Relaxed surfaces of Cr3Al7Te14 (P-3)

Miller indices refer to the conventional cell with roughly a = 10.9 Å, c = 14.2 Å. A slab's termination, or an adsorbate's site, needn't be the most stable one. Unless it was free, the lattice is the bulk crystal's, which may come from another functional.

A (0001) slab (14 Al, 6 Cr and 28 Te atoms, net moment 20 μB), relaxed in r2SCAN+rVV10:
48
Lattice="10.9595 0 0 -5.4798 9.4912 0 0 0 24.7682" pbc="T T F"
Te 1.55 4.641 7.109
Te -2.235 5.828 7.109
Te 0.685 8.513 7.109
Te 2.366 0.415 7.186
Te 9.417 1.842 7.186
Te 4.656 7.235 7.186
Te 5.48 3.164 7.264
Al 0.883 2.412 8.127
Al -3.832 7.521 8.127
Al 2.95 9.05 8.127
Al 4.77 0.82 8.272
Al 7.864 3.721 8.272
Al 3.805 4.95 8.272
Te 0.872 2.434 10.757
Te -3.808 7.519 10.757
Te 2.936 9.029 10.757
Te 4.697 0.851 10.922
Te 7.874 3.642 10.922
Te 3.868 4.998 10.922
Te 0 6.327 10.946
Al 0 0 11.173
Cr 7.001 1.44 12.354
Cr 3.226 2.708 12.354
Cr -0.732 4.148 12.414
Cr 6.212 5.343 12.354
Cr 2.253 6.783 12.414
Cr -1.521 8.051 12.414
Al 0 0 13.596
Te 5.48 3.164 13.822
Te 1.612 4.493 13.847
Te -2.395 5.849 13.847
Te 0.783 8.641 13.847
Te 2.544 0.462 14.011
Te 9.287 1.972 14.011
Te 4.608 7.057 14.011
Al 1.675 4.541 16.496
Al -2.384 5.77 16.496
Al 0.709 8.671 16.496
Al 2.53 0.442 16.641
Al 9.312 1.97 16.641
Al 4.597 7.079 16.641
Te 0 6.327 17.504
Te 0.824 2.257 17.582
Te -3.937 7.649 17.582
Te 3.114 9.076 17.582
Te 4.795 0.978 17.659
Te 7.715 3.663 17.659
Te 3.93 4.85 17.659
